Relaxed structures: P-4m2 AlGaAs2(112) [zincblende (110)] on Fd-3m Si(100)

2 cells of AlGaAs2(112) on 6 of Si(100), with [11-1] along [011]; the film is strained by +1.9% and −4.1% in the plane and +0.1% along its normal. The learned potential PET-MAD placed the film on the substrate, for up to three pairs of terminations. DFT then relaxed up to 6 Å on each side of the interface, with the rest of the substrate held and the rest of the film rigid, and the same atoms of each slab alone.

The interface (22 Al, 44 As, 22 Ga, 12 H and 102 Si atoms), relaxed in r2SCAN+rVV10:
202
Lattice="7.6806 0 0 0 11.5209 0 0 0 60.48" pbc="T T F"
H 1.923 1.66 7.596
H 5.763 1.66 7.596
H 1.923 5.5 7.596
H 5.763 5.5 7.596
H 1.923 9.34 7.596
H 5.763 9.34 7.596
H 1.915 3.691 8.746
H 5.755 3.691 8.746
H 1.915 7.531 8.746
H 5.755 7.531 8.746
H 1.915 11.371 8.746
H 5.755 11.371 8.746
Si 1.92 2.223 8.97
Si 5.76 2.223 8.97
Si 1.92 6.063 8.97
Si 5.76 6.063 8.97
Si 1.92 9.904 8.97
Si 5.76 9.904 8.97
Si 3.839 1.896 10.261
Si 7.679 1.896 10.261
Si 3.839 5.736 10.261
Si 7.679 5.736 10.261
Si 3.839 9.576 10.261
Si 7.679 9.576 10.261
Si 0 3.818 11.618
Si 3.841 3.818 11.618
Si 0 7.658 11.618
Si 3.841 7.658 11.618
Si 0 11.498 11.618
Si 3.841 11.498 11.618
Si 1.92 0.002 12.974
Si 5.76 0.002 12.974
Si 1.92 3.842 12.974
Si 5.76 3.842 12.974
Si 1.92 7.683 12.974
Si 5.76 7.683 12.974
Si 1.92 1.92 14.328
Si 5.76 1.92 14.328
Si 1.92 5.76 14.328
Si 5.76 5.76 14.328
Si 1.92 9.601 14.328
Si 5.76 9.601 14.328
Si 0 1.92 15.686
Si 3.84 1.92 15.686
Si 0 5.76 15.686
Si 3.84 5.76 15.686
Si 0 9.601 15.686
Si 3.84 9.601 15.686
Si 0 0 17.044
Si 3.84 0 17.044
Si 0 3.84 17.044
Si 3.84 3.84 17.044
Si 0 7.681 17.044
Si 3.84 7.681 17.044
Si 1.92 0 18.402
Si 5.76 0 18.402
Si 1.92 3.84 18.402
Si 5.76 3.84 18.402
Si 1.92 7.681 18.402
Si 5.76 7.681 18.402
Si 1.92 1.92 19.759
Si 5.76 1.92 19.759
Si 1.92 5.76 19.759
Si 5.76 5.76 19.759
Si 1.92 9.601 19.759
Si 5.76 9.601 19.759
Si 0 1.92 21.117
Si 3.84 1.92 21.117
Si 0 5.76 21.117
Si 3.84 5.76 21.117
Si 0 9.601 21.117
Si 3.84 9.601 21.117
Si 0 0 22.475
Si 3.84 0 22.475
Si 0 3.84 22.475
Si 3.84 3.84 22.475
Si 0 7.681 22.475
Si 3.84 7.681 22.475
Si 1.92 0 23.832
Si 5.76 0 23.832
Si 1.92 3.84 23.832
Si 5.76 3.84 23.832
Si 1.92 7.681 23.832
Si 5.76 7.681 23.832
Si 1.92 1.92 25.19
Si 5.76 1.92 25.19
Si 1.92 5.76 25.19
Si 5.76 5.76 25.19
Si 1.92 9.601 25.19
Si 5.76 9.601 25.19
Si 3.841 1.957 26.55
Si 3.837 5.733 26.458
Si 3.838 9.562 26.522
Si 0.006 1.901 26.611
Si 7.68 5.75 26.582
Si 7.678 9.627 26.593
Si 3.827 7.579 27.813
Si 3.877 11.506 27.808
Si 3.812 3.932 27.894
Si 7.644 7.68 27.934
Si 0.026 3.844 27.987
Si 0.003 11.515 28.043
Si 5.676 7.625 29.239
Si 1.944 7.659 29.21
Si 2.047 0.056 29.255
Si 5.718 3.808 29.257
Si 5.672 11.486 29.33
Si 1.958 3.935 29.388
Si 2.68 9.555 30.303
Si 5.039 1.948 30.459
Si 2.622 1.996 30.509
Si 5.075 9.503 30.537
Si 5.719 5.683 30.656
Si 1.909 5.922 30.802
As 7.507 6.196 32.222
As 3.939 6.094 32.256
Al 5.588 8.151 32.539
Ga 1.903 9.893 32.462
As 0.069 0.11 32.727
Al 5.712 1.443 32.695
Ga 1.95 1.667 32.776
As 3.753 0.065 33.008
Al 7.595 4.765 34.417
As 5.77 3.158 34.503
As 1.861 3.336 34.541
Ga 3.867 4.673 34.454
As 1.844 8.966 34.754
As 5.749 8.989 34.814
Al 7.654 10.507 34.856
Ga 3.786 10.39 35.04
Al 1.872 1.942 36.612
Ga 5.742 1.907 36.643
As 3.824 6.046 36.562
As 7.644 6.024 36.578
Al 1.879 7.491 36.672
Ga 5.749 7.506 36.711
As 7.655 0.45 36.751
As 3.796 0.487 36.801
As 1.902 3.235 38.669
As 5.723 3.249 38.664
Al 3.809 4.723 38.662
Ga 7.658 4.709 38.67
As 1.902 8.996 38.669
As 5.723 9.01 38.664
Al 3.809 10.483 38.662
Ga 7.658 10.47 38.67
As 3.815 0.355 40.672
As 7.636 0.369 40.668
Ga 1.89 1.829 40.674
Al 5.722 1.842 40.666
As 3.815 6.115 40.672
As 7.636 6.13 40.668
Ga 1.89 7.589 40.674
Al 5.722 7.603 40.666
As 1.869 3.249 42.672
As 5.728 3.235 42.676
Ga 3.803 4.709 42.677
Al 7.635 4.723 42.67
As 1.869 9.01 42.672
As 5.728 8.996 42.676
Ga 3.803 10.47 42.677
Al 7.635 10.483 42.67
As 3.782 0.369 44.675
As 7.641 0.355 44.68
Al 1.868 1.842 44.673
Ga 5.716 1.829 44.681
As 3.782 6.13 44.675
As 7.641 6.115 44.68
Al 1.868 7.603 44.673
Ga 5.716 7.589 44.681
As 1.873 3.235 46.683
As 5.695 3.249 46.679
Al 3.781 4.723 46.677
Ga 7.629 4.709 46.685
As 1.873 8.996 46.683
As 5.695 9.01 46.679
Al 3.781 10.483 46.677
Ga 7.629 10.47 46.685
As 3.8 0.341 48.694
As 7.617 0.332 48.709
Ga 1.865 1.811 48.668
Al 5.713 1.832 48.657
As 3.8 6.102 48.694
As 7.617 6.093 48.709
Ga 1.865 7.571 48.668
Al 5.713 7.593 48.657
As 1.861 3.247 50.668
As 5.719 3.255 50.652
As 1.861 9.007 50.668
As 5.719 9.015 50.652
Ga 3.785 4.728 50.767
Al 7.637 4.737 50.788
Ga 3.785 10.489 50.767
Al 7.637 10.498 50.788
Al 1.877 1.411 52.231
Ga 5.699 1.41 52.207
Al 1.877 7.171 52.231
Ga 5.699 7.17 52.207
As 3.794 0.17 52.924
As 7.624 0.196 52.915
As 3.794 5.931 52.924
As 7.624 5.956 52.915

The strained slab of P-4m2 AlGaAs2(112) [zincblende (110)] alone (22 Al, 44 As and 22 Ga atoms), relaxed in r2SCAN+rVV10:
88
Lattice="7.6806 0 0 0 11.5209 0 0 0 33.6" pbc="T T F"
As 3.797 0.162 6.54
As 7.641 0.189 6.543
As 3.797 5.922 6.54
As 7.641 5.949 6.543
Ga 1.889 1.402 7.254
Al 5.711 1.399 7.253
Ga 1.889 7.163 7.254
Al 5.711 7.159 7.253
Ga 3.806 4.718 8.7
Al 7.637 4.735 8.679
Ga 3.806 10.479 8.7
Al 7.637 10.495 8.679
As 1.873 3.247 8.808
As 5.729 3.239 8.805
As 1.873 9.008 8.809
As 5.729 9 8.805
As 3.797 0.333 10.767
As 7.654 0.318 10.764
Al 1.88 1.818 10.808
Ga 5.73 1.805 10.814
As 3.797 6.093 10.767
As 7.654 6.079 10.764
Al 1.88 7.579 10.808
Ga 5.73 7.566 10.814
As 1.899 3.223 12.795
As 5.721 3.237 12.791
Al 3.807 4.71 12.789
Ga 7.655 4.697 12.797
As 1.899 8.984 12.795
As 5.721 8.998 12.791
Al 3.807 10.471 12.789
Ga 7.655 10.458 12.797
As 3.812 0.343 14.799
As 7.634 0.357 14.794
Ga 1.888 1.817 14.8
Al 5.72 1.83 14.792
As 3.812 6.103 14.799
As 7.634 6.118 14.794
Ga 1.888 7.577 14.8
Al 5.72 7.591 14.792
As 1.866 3.237 16.798
As 5.726 3.223 16.802
Ga 3.801 4.697 16.804
Al 7.633 4.71 16.796
As 1.866 8.998 16.798
As 5.726 8.984 16.802
Ga 3.801 10.458 16.804
Al 7.633 10.471 16.796
As 7.639 0.343 18.806
As 3.78 0.357 18.802
Al 1.866 1.83 18.799
Ga 5.714 1.817 18.807
As 3.78 6.118 18.802
As 7.639 6.103 18.806
Al 1.866 7.591 18.799
Ga 5.714 7.577 18.807
As 1.871 3.223 20.81
As 5.693 3.237 20.805
Al 3.779 4.71 20.803
Ga 7.627 4.697 20.811
As 1.871 8.984 20.81
As 5.693 8.998 20.805
Al 3.779 10.471 20.803
Ga 7.627 10.458 20.811
As 3.798 0.329 22.821
As 7.615 0.32 22.835
Ga 1.863 1.799 22.794
Al 5.711 1.82 22.784
As 3.798 6.09 22.821
As 7.615 6.081 22.835
Ga 1.863 7.559 22.794
Al 5.711 7.581 22.784
As 1.859 3.235 24.794
As 5.717 3.243 24.778
As 1.859 8.995 24.794
As 5.717 9.003 24.778
Ga 3.783 4.716 24.893
Al 7.635 4.725 24.914
Ga 3.783 10.477 24.893
Al 7.635 10.486 24.914
Ga 5.697 1.398 26.334
Ga 5.697 7.158 26.334
Al 1.875 1.399 26.358
Al 1.875 7.159 26.358
As 7.622 0.184 27.041
As 7.622 5.944 27.041
As 3.792 0.158 27.051
As 3.792 5.919 27.051
